Computed properties of TiAlMo12 (P2/m)

TiAlMo12 was derived from TiMo6 (R-3m; itself a constructed crystal) by replacing 50% of the Ti by Al in an ordered pattern.

How was it computed?
We optimised the atoms and lattice with plane-wave r2SCAN in VASP, keeping the symmetry. For comparison we relaxed it with PBEsol (VASP) and the machine-learned potential MACE-MPA-0.

Computing times, on virtual CPUs of a shared Intel Xeon server
Method | k-points | One run
r2SCAN (VASP) | 8×6×5 | not given
r2SCAN (GPAW) | 8×6×5 | 13 min on 8 CPUs
PBEsol (VASP) | 8×6×5 | not given
mBEEF (VASP) | 8×6×5 | not given
MACE-MPA-0 | n/a | under 1 s on 1 CPU
One run is the wall time to compute the 14-atom cell from scratch, at fixed geometry with those k-points, plus any analysis of its bands, orbitals and charges, which differs between methods.

The density of states is a broadened average over interpolated bands, and can be 20% or more from the value at the Fermi level itself.

What does the calculation predict?
Property | r2SCAN | PBEsol | MACE-MPA-0
Formation energy (eV/atom) | −0.086 | −0.085 | −0.094
Volume per atom (Å³) | 15.58 | 15.24 | 15.65
Bulk modulus (GPa) | n/a | n/a | 269
Density of states within 0.4 eV of E_F (states/eV per atom) | 0.60 | 0.62 | n/a

It has no band gap in r2SCAN, and the states at the Fermi level are mainly Mo d.

What is known of its stability?
At 0 K, MACE-MPA-0 finds no imaginary vibration in a supercell of 56 atoms.

Where are the atoms?
The crystal is monoclinic (P2/m). Its primitive cell in fractional coordinates:
a, b, c = 4.44, 6.885, 7.692 Å; α, β, γ = 111.91°, 90°, 90°
Al 0 0 0
Ti 0.5 0 0.5
Mo 0 0.4383 0.1457
Mo 0.5 0.4338 0.6448
Mo 0 0.5617 0.8543
Mo 0.5 0.5662 0.3552
Mo 0 0.8526 0.2857
Mo 0.5 0.8493 0.7814
Mo 0 0.1474 0.7143
Mo 0.5 0.1507 0.2186
Mo 0.5 0.2745 0.9274
Mo 0 0.28 0.4243
Mo 0.5 0.7255 0.0726
Mo 0 0.72 0.5757